Relaxed structures from a DFT study of Si3H8 adsorbed on Si-terminated TaSi2(10-12) precovered with 6.5 I per nm²

They can include metastable forms and reference structures, such as a clean host or a free molecule. Learned potentials proposed many of the starting structures, and made any amorphous part.

A slab (H8I10Si63Ta27), relaxed in rev-vdW-DF2 with the first 45 atoms held:
108
Lattice="14.3049 0 0 -4.6427 10.6756 0 0 0 27.5" pbc="T T F"
Si 10.787 1.638 6
Si 6.519 2.264 6.038
Si -0.298 5.197 6
Si 9.74 5.822 6.038
Si 2.923 8.755 6
Si -1.344 9.381 6.038
Si 13.721 0.529 6.488
Si 2.636 4.087 6.488
Si 5.857 7.646 6.488
Ta 8.317 0.564 6.88
Si 4.068 1.101 6.86
Ta 11.538 4.123 6.88
Si 7.289 4.66 6.86
Ta 0.454 7.681 6.88
Si 10.509 8.218 6.86
Ta 0.257 3.004 7.31
Ta 3.478 6.563 7.31
Ta 6.698 10.121 7.31
Ta 1.67 0.107 7.74
Ta 4.891 3.665 7.74
Ta 8.112 7.224 7.74
Si 9.069 3.049 7.759
Si -2.015 6.607 7.759
Si 1.205 10.166 7.759
Si 12.182 1.921 8.132
Si 1.098 5.48 8.132
Si 4.319 9.038 8.132
Si 6.761 2.045 8.581
Si 2.493 2.671 8.62
Si 9.981 5.604 8.581
Si 5.714 6.229 8.62
Si -1.103 9.162 8.581
Si 8.935 9.788 8.62
Si 9.695 0.936 9.069
Si -1.389 4.494 9.069
Si 1.831 8.053 9.069
Si 0.042 1.508 9.442
Si 3.263 5.067 9.442
Si 6.483 8.625 9.442
Ta 4.291 0.971 9.461
Ta 7.512 4.53 9.461
Ta 10.733 8.088 9.461
Ta 10.536 3.411 9.891
Ta -0.548 6.97 9.891
Ta 2.672 10.528 9.891
Ta 11.954 0.528 10.276
Si 5.057 3.468 10.298
Ta 0.858 4.088 10.276
Si 8.264 6.999 10.322
Ta 4.095 7.644 10.298
Si -2.812 10.556 10.316
Si 8.196 2.318 10.684
Si 11.396 5.876 10.692
Si 0.32 9.422 10.683
Si 12.764 3.093 11.143
Si 1.707 6.614 11.145
Si 4.919 10.199 11.139
Si 2.572 2.4 11.169
Si 9.085 9.547 11.223
Si 5.89 6.04 11.296
Si 5.743 1.283 11.679
Si 8.9 4.902 11.72
Si -2.195 8.436 11.757
Ta 0.22 1.412 11.98
Ta 6.704 8.534 11.997
Ta 3.486 4.957 12.085
Si 10.395 1.887 12.207
Si -0.662 5.429 12.192
Si 2.542 9.003 12.165
Ta 3.317 0.198 12.431
Ta 6.529 3.781 12.37
Ta 9.736 7.35 12.406
Ta 7.956 0.838 12.811
Ta 11.152 4.392 12.817
Ta 0.088 7.944 12.811
Si 12.22 0.4 12.896
Si 4.15 2.587 12.918
Si 1.126 3.922 12.928
Si 4.372 7.603 12.948
Si -3.701 9.912 13.087
Si 7.405 6.3 13.291
Si 8.779 3.178 13.529
Si -2.25 6.677 13.51
Si 0.972 10.25 13.519
Si -1.125 2.967 13.736
Si 5.363 10.159 13.748
Si 2.181 6.678 13.77
I 4.893 4.183 14.735
I 9.611 8.694 15.067
I 2.802 0.88 15.203
I 6.859 0.517 15.527
I 10.095 4.035 15.532
I -0.959 7.567 15.526
I 7.027 6.491 15.879
I -0.624 2.636 16.208
I 5.906 10.225 16.236
I 2.639 6.593 16.303
H 2.836 3.103 17.608
H 6.482 3.153 17.667
H 0.1 10.457 18.063
H -2.258 10.349 18.621
Si 3.56 2.662 18.841
Si 5.711 3.6 18.87
H 5.657 5.093 18.863
Si 3.686 0.318 18.974
H 2.796 3.166 20.026
H 6.451 3.149 20.087
H -0.598 10.614 20.375

A slab (H8I10Si63Ta27), relaxed in rev-vdW-DF2 with the first 45 atoms held:
108
Lattice="14.3049 0 0 -4.6427 10.6756 0 0 0 27.5" pbc="T T F"
Si 10.787 1.638 6
Si 6.519 2.264 6.038
Si -0.298 5.197 6
Si 9.74 5.822 6.038
Si 2.923 8.755 6
Si -1.344 9.381 6.038
Si 13.721 0.529 6.488
Si 2.636 4.087 6.488
Si 5.857 7.646 6.488
Ta 8.317 0.564 6.88
Si 4.068 1.101 6.86
Ta 11.538 4.123 6.88
Si 7.289 4.66 6.86
Ta 0.454 7.681 6.88
Si 10.509 8.218 6.86
Ta 0.257 3.004 7.31
Ta 3.478 6.563 7.31
Ta 6.698 10.121 7.31
Ta 1.67 0.107 7.74
Ta 4.891 3.665 7.74
Ta 8.112 7.224 7.74
Si 9.069 3.049 7.759
Si -2.015 6.607 7.759
Si 1.205 10.166 7.759
Si 12.182 1.921 8.132
Si 1.098 5.48 8.132
Si 4.319 9.038 8.132
Si 6.761 2.045 8.581
Si 2.493 2.671 8.62
Si 9.981 5.604 8.581
Si 5.714 6.229 8.62
Si -1.103 9.162 8.581
Si 8.935 9.788 8.62
Si 9.695 0.936 9.069
Si -1.389 4.494 9.069
Si 1.831 8.053 9.069
Si 0.042 1.508 9.442
Si 3.263 5.067 9.442
Si 6.483 8.625 9.442
Ta 4.291 0.971 9.461
Ta 7.512 4.53 9.461
Ta 10.733 8.088 9.461
Ta 10.536 3.411 9.891
Ta -0.548 6.97 9.891
Ta 2.672 10.528 9.891
Ta 11.954 0.528 10.276
Si 5.057 3.468 10.299
Ta 0.858 4.087 10.276
Si 8.264 6.999 10.322
Ta 4.096 7.644 10.295
Si -2.811 10.555 10.318
Si 8.195 2.318 10.684
Si 11.396 5.877 10.692
Si 0.32 9.422 10.684
Si 12.765 3.093 11.142
Si 1.706 6.612 11.143
Si 4.92 10.199 11.138
Si 2.571 2.399 11.172
Si 9.087 9.547 11.224
Si 5.891 6.039 11.293
Si 5.742 1.283 11.681
Si 8.899 4.903 11.72
Si -2.196 8.437 11.76
Ta 0.219 1.411 11.979
Ta 6.704 8.533 11.997
Ta 3.486 4.958 12.088
Si 10.394 1.886 12.206
Si -0.661 5.427 12.19
Si 2.544 9.001 12.167
Ta 3.317 0.195 12.439
Ta 6.526 3.781 12.373
Ta 9.736 7.349 12.406
Ta 7.956 0.838 12.811
Ta 11.15 4.391 12.815
Ta 0.09 7.942 12.812
Si 12.22 0.398 12.894
Si 4.147 2.585 12.923
Si 1.124 3.919 12.931
Si 4.381 7.6 12.939
Si -3.701 9.915 13.092
Si 7.405 6.3 13.293
Si 8.778 3.178 13.527
Si -2.249 6.673 13.509
Si 0.975 10.25 13.522
Si -1.133 2.956 13.731
Si 5.363 10.158 13.747
Si 2.198 6.706 13.762
I 4.881 4.188 14.738
I 9.615 8.686 15.067
I 2.83 0.828 15.23
I 6.857 0.533 15.53
I 10.1 4.028 15.529
I -0.94 7.531 15.529
I 7.043 6.472 15.885
I -0.653 2.588 16.2
I 5.902 10.204 16.234
I 2.715 6.76 16.286
H 2.59 3.446 17.078
H 6.043 3.041 17.971
Si 2.894 3.273 18.53
H 5.384 5.256 18.695
H 2.655 1.835 18.879
Si 5.15 3.796 18.909
H 0.052 4.483 19.364
H 1.862 6.078 19.643
Si 1.473 4.644 19.797
H 5.541 3.451 20.309
H 1.579 4.28 21.242

A slab (H8I10Si63Ta27), relaxed in rev-vdW-DF2 with the first 45 atoms held:
108
Lattice="14.3049 0 0 -4.6427 10.6756 0 0 0 27.5" pbc="T T F"
Si 10.787 1.638 6
Si 6.519 2.264 6.038
Si -0.298 5.197 6
Si 9.74 5.822 6.038
Si 2.923 8.755 6
Si -1.344 9.381 6.038
Si 13.721 0.529 6.488
Si 2.636 4.087 6.488
Si 5.857 7.646 6.488
Ta 8.317 0.564 6.88
Si 4.068 1.101 6.86
Ta 11.538 4.123 6.88
Si 7.289 4.66 6.86
Ta 0.454 7.681 6.88
Si 10.509 8.218 6.86
Ta 0.257 3.004 7.31
Ta 3.478 6.563 7.31
Ta 6.698 10.121 7.31
Ta 1.67 0.107 7.74
Ta 4.891 3.665 7.74
Ta 8.112 7.224 7.74
Si 9.069 3.049 7.759
Si -2.015 6.607 7.759
Si 1.205 10.166 7.759
Si 12.182 1.921 8.132
Si 1.098 5.48 8.132
Si 4.319 9.038 8.132
Si 6.761 2.045 8.581
Si 2.493 2.671 8.62
Si 9.981 5.604 8.581
Si 5.714 6.229 8.62
Si -1.103 9.162 8.581
Si 8.935 9.788 8.62
Si 9.695 0.936 9.069
Si -1.389 4.494 9.069
Si 1.831 8.053 9.069
Si 0.042 1.508 9.442
Si 3.263 5.067 9.442
Si 6.483 8.625 9.442
Ta 4.291 0.971 9.461
Ta 7.512 4.53 9.461
Ta 10.733 8.088 9.461
Ta 10.536 3.411 9.891
Ta -0.548 6.97 9.891
Ta 2.672 10.528 9.891
Ta 11.947 0.516 10.272
Si 5.053 3.453 10.32
Ta 0.879 4.082 10.28
Si 8.265 7.026 10.31
Ta 4.09 7.632 10.288
Si -2.793 10.584 10.332
Si 8.18 2.312 10.679
Si 11.402 5.883 10.673
Si 0.324 9.431 10.696
Si 12.793 3.08 11.128
Si 1.696 6.624 11.142
Si 4.908 10.181 11.131
Si 9.093 9.552 11.22
Si 5.873 6.007 11.28
Si 2.647 2.453 11.351
Si 5.674 1.292 11.686
Si 8.922 4.928 11.681
Si -2.207 8.464 11.757
Ta 0.248 1.396 11.998
Ta 3.497 4.973 12.015
Ta 6.7 8.536 11.989
Si 10.46 1.848 12.174
Si -0.671 5.436 12.154
Si 2.525 9 12.225
Ta 6.562 3.733 12.403
Ta 9.72 7.344 12.417
Ta 3.354 0.181 12.456
Ta 7.949 0.884 12.84
Ta 11.188 4.397 12.772
Ta 0.078 7.947 12.801
Si 12.222 0.353 12.903
Si 1.133 3.979 12.945
Si 4.358 7.527 12.926
Si 7.322 6.261 13.217
Si -3.729 9.888 13.177
Si 4.204 2.709 13.283
Si 8.935 3.208 13.402
Si -2.265 6.684 13.473
Si -1.141 2.926 13.731
Si 5.246 10.042 13.716
Si 1.026 10.24 13.73
Si 2.12 6.594 13.752
H 6.428 3.791 14.293
H 5.252 1.715 14.633
H 8.021 0.935 14.68
Si 6.72 2.188 14.731
I 9.276 8.447 15.061
I 2.427 0.191 15.167
I 10.044 4.2 15.475
I -0.976 7.347 15.516
I 3.361 3.468 15.59
I 6.41 6.343 15.578
I -0.795 2.443 16.198
I 5.681 10.049 16.198
I 2.613 6.761 16.284
I 1.281 10.159 16.337
Si 6.992 2.689 17.064
H 7.34 4.137 17.213
H 5.619 2.517 17.626
H 9.906 1.965 18.247
Si 8.481 1.642 18.546
H 8.297 0.173 18.71
H 8.12 2.31 19.839

A slab (H8I10Si63Ta27), relaxed in rev-vdW-DF2 with the first 45 atoms held:
108
Lattice="14.3049 0 0 -4.6427 10.6756 0 0 0 27.5" pbc="T T F"
Si 10.787 1.638 6
Si 6.519 2.264 6.038
Si -0.298 5.197 6
Si 9.74 5.822 6.038
Si 2.923 8.755 6
Si -1.344 9.381 6.038
Si 13.721 0.529 6.488
Si 2.636 4.087 6.488
Si 5.857 7.646 6.488
Ta 8.317 0.564 6.88
Si 4.068 1.101 6.86
Ta 11.538 4.123 6.88
Si 7.289 4.66 6.86
Ta 0.454 7.681 6.88
Si 10.509 8.218 6.86
Ta 0.257 3.004 7.31
Ta 3.478 6.563 7.31
Ta 6.698 10.121 7.31
Ta 1.67 0.107 7.74
Ta 4.891 3.665 7.74
Ta 8.112 7.224 7.74
Si 9.069 3.049 7.759
Si -2.015 6.607 7.759
Si 1.205 10.166 7.759
Si 12.182 1.921 8.132
Si 1.098 5.48 8.132
Si 4.319 9.038 8.132
Si 6.761 2.045 8.581
Si 2.493 2.671 8.62
Si 9.981 5.604 8.581
Si 5.714 6.229 8.62
Si -1.103 9.162 8.581
Si 8.935 9.788 8.62
Si 9.695 0.936 9.069
Si -1.389 4.494 9.069
Si 1.831 8.053 9.069
Si 0.042 1.508 9.442
Si 3.263 5.067 9.442
Si 6.483 8.625 9.442
Ta 4.291 0.971 9.461
Ta 7.512 4.53 9.461
Ta 10.733 8.088 9.461
Ta 10.536 3.411 9.891
Ta -0.548 6.97 9.891
Ta 2.672 10.528 9.891
Ta 11.954 0.524 10.274
Si 5.062 3.457 10.311
Ta 0.864 4.088 10.278
Si 8.265 7 10.322
Ta 4.093 7.636 10.283
Si -2.8 10.568 10.322
Si 8.185 2.314 10.693
Si 11.394 5.875 10.693
Si 0.317 9.431 10.69
Si 12.769 3.092 11.143
Si 1.697 6.634 11.138
Si 4.914 10.186 11.139
Si 2.612 2.413 11.194
Si 9.092 9.55 11.229
Si 5.873 6.021 11.321
Si 5.697 1.321 11.739
Si 8.89 4.898 11.74
Si -2.196 8.453 11.765
Ta 0.234 1.42 11.979
Ta 3.471 4.949 11.993
Ta 6.706 8.527 11.991
Si 10.404 1.876 12.201
Si -0.666 5.421 12.187
Si 2.546 8.988 12.162
Ta 6.525 3.77 12.419
Ta 9.736 7.348 12.407
Ta 3.32 0.224 12.457
Ta 7.962 0.808 12.816
Ta 11.158 4.388 12.816
Ta 0.088 7.936 12.804
Si 12.235 0.397 12.889
Si 1.136 3.92 12.918
Si 4.364 7.517 12.934
Si 4.14 2.702 13.078
Si -3.695 9.924 13.105
Si 7.377 6.304 13.311
Si 8.798 3.149 13.53
Si -2.246 6.681 13.504
Si 0.98 10.23 13.524
Si -1.133 2.953 13.743
Si 2.105 6.508 13.736
Si 5.394 10.16 13.737
I 5.415 3.592 15.111
I 9.603 8.678 15.059
I 2.793 0.789 15.24
I 7 0.231 15.548
I 10.064 4.094 15.528
I -0.959 7.559 15.524
I 6.892 6.603 15.836
I -0.603 2.654 16.207
I 2.554 6.115 16.209
I 6.007 10.359 16.217
H 0.036 9.913 17.778
H -3.746 10.509 17.923
H 3.109 2.749 17.963
H 5.453 2.601 18.575
H -3.019 8.291 18.582
Si 4.072 2.154 18.938
Si -2.939 9.745 18.922
Si -0.707 10.482 18.947
H -0.046 9.966 20.189
H 3.748 2.671 20.302
H -3.542 9.951 20.274

A slab (H8I10Si63Ta27), relaxed in rev-vdW-DF2 with the first 45 atoms held:
108
Lattice="14.3049 0 0 -4.6427 10.6756 0 0 0 27.5" pbc="T T F"
Si 10.787 1.638 6
Si 6.519 2.264 6.038
Si -0.298 5.197 6
Si 9.74 5.822 6.038
Si 2.923 8.755 6
Si -1.344 9.381 6.038
Si 13.721 0.529 6.488
Si 2.636 4.087 6.488
Si 5.857 7.646 6.488
Ta 8.317 0.564 6.88
Si 4.068 1.101 6.86
Ta 11.538 4.123 6.88
Si 7.289 4.66 6.86
Ta 0.454 7.681 6.88
Si 10.509 8.218 6.86
Ta 0.257 3.004 7.31
Ta 3.478 6.563 7.31
Ta 6.698 10.121 7.31
Ta 1.67 0.107 7.74
Ta 4.891 3.665 7.74
Ta 8.112 7.224 7.74
Si 9.069 3.049 7.759
Si -2.015 6.607 7.759
Si 1.205 10.166 7.759
Si 12.182 1.921 8.132
Si 1.098 5.48 8.132
Si 4.319 9.038 8.132
Si 6.761 2.045 8.581
Si 2.493 2.671 8.62
Si 9.981 5.604 8.581
Si 5.714 6.229 8.62
Si -1.103 9.162 8.581
Si 8.935 9.788 8.62
Si 9.695 0.936 9.069
Si -1.389 4.494 9.069
Si 1.831 8.053 9.069
Si 0.042 1.508 9.442
Si 3.263 5.067 9.442
Si 6.483 8.625 9.442
Ta 4.291 0.971 9.461
Ta 7.512 4.53 9.461
Ta 10.733 8.088 9.461
Ta 10.536 3.411 9.891
Ta -0.548 6.97 9.891
Ta 2.672 10.528 9.891
Ta 11.947 0.517 10.274
Si 5.044 3.469 10.321
Ta 0.871 4.074 10.255
Si 8.259 7.023 10.305
Ta 4.093 7.64 10.305
Si -2.793 10.585 10.332
Si 8.193 2.313 10.675
Si 11.406 5.883 10.671
Si 0.322 9.43 10.694
Si 12.786 3.085 11.128
Si 4.914 10.181 11.126
Si 1.707 6.608 11.152
Si 9.092 9.555 11.22
Si 2.643 2.451 11.33
Si 5.847 6.011 11.327
Si 5.719 1.266 11.619
Si 8.936 4.935 11.657
Si -2.208 8.457 11.751
Ta 0.242 1.407 12.003
Ta 6.701 8.541 11.993
Ta 3.462 4.952 12.127
Si 10.461 1.855 12.172
Si -0.673 5.456 12.16
Si 2.521 9.019 12.211
Ta 6.593 3.729 12.372
Ta 9.72 7.346 12.393
Ta 3.352 0.186 12.46
Ta 7.95 0.898 12.845
Ta 11.185 4.406 12.772
Ta 0.068 7.974 12.809
Si 12.224 0.367 12.906
Si 1.066 3.942 12.886
Si 4.381 7.58 12.952
Si -3.715 9.892 13.134
Si 4.309 2.595 13.162
Si 7.36 6.26 13.218
Si 8.942 3.225 13.398
Si -2.27 6.685 13.476
Si -1.148 2.958 13.734
Si 5.276 10.094 13.724
Si 1.021 10.262 13.73
Si 2.189 6.812 13.781
H 6.432 3.839 14.247
H 5.179 1.77 14.594
H 8.057 1.009 14.683
Si 6.683 2.208 14.689
I 9.413 8.555 15.037
I 3.557 4.034 15.109
I 2.457 0.542 15.178
I 10.039 4.193 15.484
I -1.022 7.48 15.505
I 6.555 6.489 15.607
I -0.753 2.6 16.219
I 5.725 10.173 16.211
I 1.268 10.217 16.334
I 2.641 6.907 16.372
Si 6.85 2.748 17.016
H 7.208 4.194 17.156
H 5.441 2.609 17.501
H 9.708 2.078 18.302
Si 8.286 1.71 18.558
H 8.145 0.233 18.689
H 7.869 2.346 19.849

A slab (H8I10Si63Ta27), relaxed in rev-vdW-DF2 with the first 45 atoms held:
108
Lattice="14.3049 0 0 -4.6427 10.6756 0 0 0 27.5" pbc="T T F"
Si 10.787 1.638 6
Si 6.519 2.264 6.038
Si -0.298 5.197 6
Si 9.74 5.822 6.038
Si 2.923 8.755 6
Si -1.344 9.381 6.038
Si 13.721 0.529 6.488
Si 2.636 4.087 6.488
Si 5.857 7.646 6.488
Ta 8.317 0.564 6.88
Si 4.068 1.101 6.86
Ta 11.538 4.123 6.88
Si 7.289 4.66 6.86
Ta 0.454 7.681 6.88
Si 10.509 8.218 6.86
Ta 0.257 3.004 7.31
Ta 3.478 6.563 7.31
Ta 6.698 10.121 7.31
Ta 1.67 0.107 7.74
Ta 4.891 3.665 7.74
Ta 8.112 7.224 7.74
Si 9.069 3.049 7.759
Si -2.015 6.607 7.759
Si 1.205 10.166 7.759
Si 12.182 1.921 8.132
Si 1.098 5.48 8.132
Si 4.319 9.038 8.132
Si 6.761 2.045 8.581
Si 2.493 2.671 8.62
Si 9.982 5.604 8.581
Si 5.714 6.229 8.62
Si -1.103 9.162 8.581
Si 8.935 9.788 8.62
Si 9.695 0.936 9.069
Si -1.389 4.494 9.069
Si 1.831 8.053 9.069
Si 0.042 1.508 9.442
Si 3.263 5.067 9.442
Si 6.483 8.625 9.442
Ta 4.291 0.971 9.461
Ta 7.512 4.53 9.461
Ta 10.733 8.088 9.461
Ta 10.536 3.411 9.891
Ta -0.548 6.97 9.891
Ta 2.672 10.528 9.891
Ta 11.955 0.524 10.274
Si 5.061 3.457 10.311
Ta 0.864 4.088 10.279
Si 8.266 7 10.323
Ta 4.093 7.636 10.283
Si -2.8 10.568 10.323
Si 8.185 2.314 10.691
Si 11.394 5.875 10.695
Si 0.316 9.431 10.69
Si 12.769 3.091 11.143
Si 1.698 6.633 11.138
Si 4.915 10.185 11.137
Si 2.611 2.411 11.193
Si 9.093 9.55 11.231
Si 5.873 6.021 11.321
Si 5.696 1.32 11.739
Si 8.891 4.898 11.741
Si -2.196 8.453 11.767
Ta 0.234 1.42 11.979
Ta 3.471 4.949 11.993
Ta 6.706 8.527 11.991
Si 10.403 1.876 12.201
Si -0.667 5.421 12.187
Si 2.546 8.987 12.161
Ta 6.526 3.769 12.417
Ta 9.736 7.347 12.409
Ta 3.319 0.224 12.461
Ta 7.962 0.808 12.813
Ta 11.158 4.388 12.818
Ta 0.088 7.934 12.804
Si 12.234 0.397 12.89
Si 1.136 3.919 12.919
Si 4.365 7.517 12.934
Si 4.137 2.701 13.077
Si -3.695 9.925 13.108
Si 7.377 6.304 13.311
Si 8.796 3.147 13.53
Si -2.245 6.681 13.506
Si 0.981 10.228 13.522
Si -1.132 2.953 13.743
Si 2.11 6.511 13.736
Si 5.393 10.16 13.736
I 5.414 3.597 15.103
I 9.604 8.682 15.064
I 2.808 0.77 15.256
I 7.001 0.233 15.539
I 10.062 4.085 15.531
I -0.952 7.559 15.526
I 6.899 6.598 15.836
I -0.597 2.656 16.207
I 2.565 6.126 16.211
I 5.998 10.354 16.218
H 3.528 2.949 17.755
H 7.258 2.529 17.969
H 0.35 10.128 18.004
H -1.95 10.267 18.759
H 6.508 4.645 18.883
Si 4.086 0.065 19.023
Si 4.213 2.411 18.972
Si 6.439 3.161 19.05
H 3.496 2.95 20.171
H 7.042 2.795 20.367
H -0.133 10.258 20.372
